Relaxed structures: Cr(110) on Nb2C(01−12) (anti-CdI2 structure)

The metal film is strained to fit the substrate, and the learned potential PET-MAD placed it. DFT then relaxed the substrate's upper half and the film's two nearest planes, with the rest of the film rigid.

The strained film alone (48 Cr atoms), relaxed in r2SCAN+rVV10:
48
Lattice="3.1269 7.3519 0 -9.3808 0 0 0 0 26.7285" pbc="T T F"
Cr -6.793 1.007 15.318
Cr -2.102 1.007 15.318
Cr -4.708 2.233 15.318
Cr -0.018 2.233 15.318
Cr -7.314 3.458 15.318
Cr -2.624 3.458 15.318
Cr -5.229 4.683 15.318
Cr -0.539 4.683 15.318
Cr -3.145 5.909 15.318
Cr 1.546 5.909 15.318
Cr -5.75 7.134 15.318
Cr -1.06 7.134 15.318
Cr -5.49 0.394 17.431
Cr -0.8 0.394 17.431
Cr -8.096 1.62 17.431
Cr -3.405 1.62 17.431
Cr -6.011 2.845 17.431
Cr -1.321 2.845 17.431
Cr -3.927 4.07 17.431
Cr 0.764 4.07 17.431
Cr -6.532 5.296 17.431
Cr -1.842 5.296 17.431
Cr -4.448 6.521 17.431
Cr 0.243 6.521 17.431
Cr -6.793 1.007 19.547
Cr -2.103 1.007 19.547
Cr -4.708 2.232 19.547
Cr -0.018 2.232 19.547
Cr -7.314 3.458 19.547
Cr -2.624 3.458 19.547
Cr -5.229 4.683 19.547
Cr -0.539 4.683 19.547
Cr -3.145 5.908 19.547
Cr 1.545 5.908 19.547
Cr -5.751 7.134 19.547
Cr -1.06 7.134 19.547
Cr -5.49 0.394 21.629
Cr -0.8 0.394 21.629
Cr -8.096 1.62 21.629
Cr -3.406 1.62 21.629
Cr -6.011 2.845 21.629
Cr -1.321 2.845 21.629
Cr -3.927 4.07 21.629
Cr 0.764 4.07 21.629
Cr -6.532 5.296 21.629
Cr -1.842 5.296 21.629
Cr -4.448 6.521 21.629
Cr 0.243 6.521 21.629

The substrate's slab alone (15 C and 30 Nb atoms), relaxed in r2SCAN+rVV10:
45
Lattice="3.1269 7.3519 0 -9.3808 0 0 0 0 26.7285" pbc="T T F"
Nb -4.689 5.429 5.5
Nb -1.562 5.429 5.5
Nb 1.565 5.429 5.5
C -6.252 3.944 5.636
C -3.125 3.944 5.636
C 0.002 3.944 5.636
Nb -7.815 2.507 6.082
Nb -4.688 2.507 6.082
Nb -1.561 2.507 6.082
Nb -6.253 0.142 7.195
Nb -3.126 0.142 7.195
Nb 0.001 0.142 7.195
C -4.69 5.982 7.532
C -1.563 5.982 7.532
C 1.564 5.982 7.532
Nb -6.254 4.488 7.851
Nb -3.127 4.488 7.851
Nb 0 4.488 7.851
Nb -7.817 2.136 9.018
Nb -4.69 2.136 9.018
Nb -1.563 2.136 9.018
C -6.254 0.628 9.327
C -3.127 0.628 9.327
C 0 0.628 9.327
Nb -4.691 6.476 9.641
Nb -1.564 6.475 9.642
Nb 1.563 6.476 9.641
Nb -6.253 4.12 10.798
Nb -3.127 4.12 10.8
Nb 0 4.122 10.803
C -7.818 2.63 11.123
C -4.69 2.628 11.123
C -1.563 2.63 11.122
Nb -6.254 1.118 11.458
Nb -3.127 1.118 11.458
Nb -0.001 1.12 11.458
Nb -4.689 6.103 12.568
Nb -1.564 6.104 12.569
Nb 1.566 6.104 12.57
C -6.253 4.67 13.018
C -3.126 4.67 13.016
C 0.001 4.671 13.015
Nb -7.818 3.185 13.161
Nb -4.691 3.185 13.161
Nb -1.563 3.184 13.16
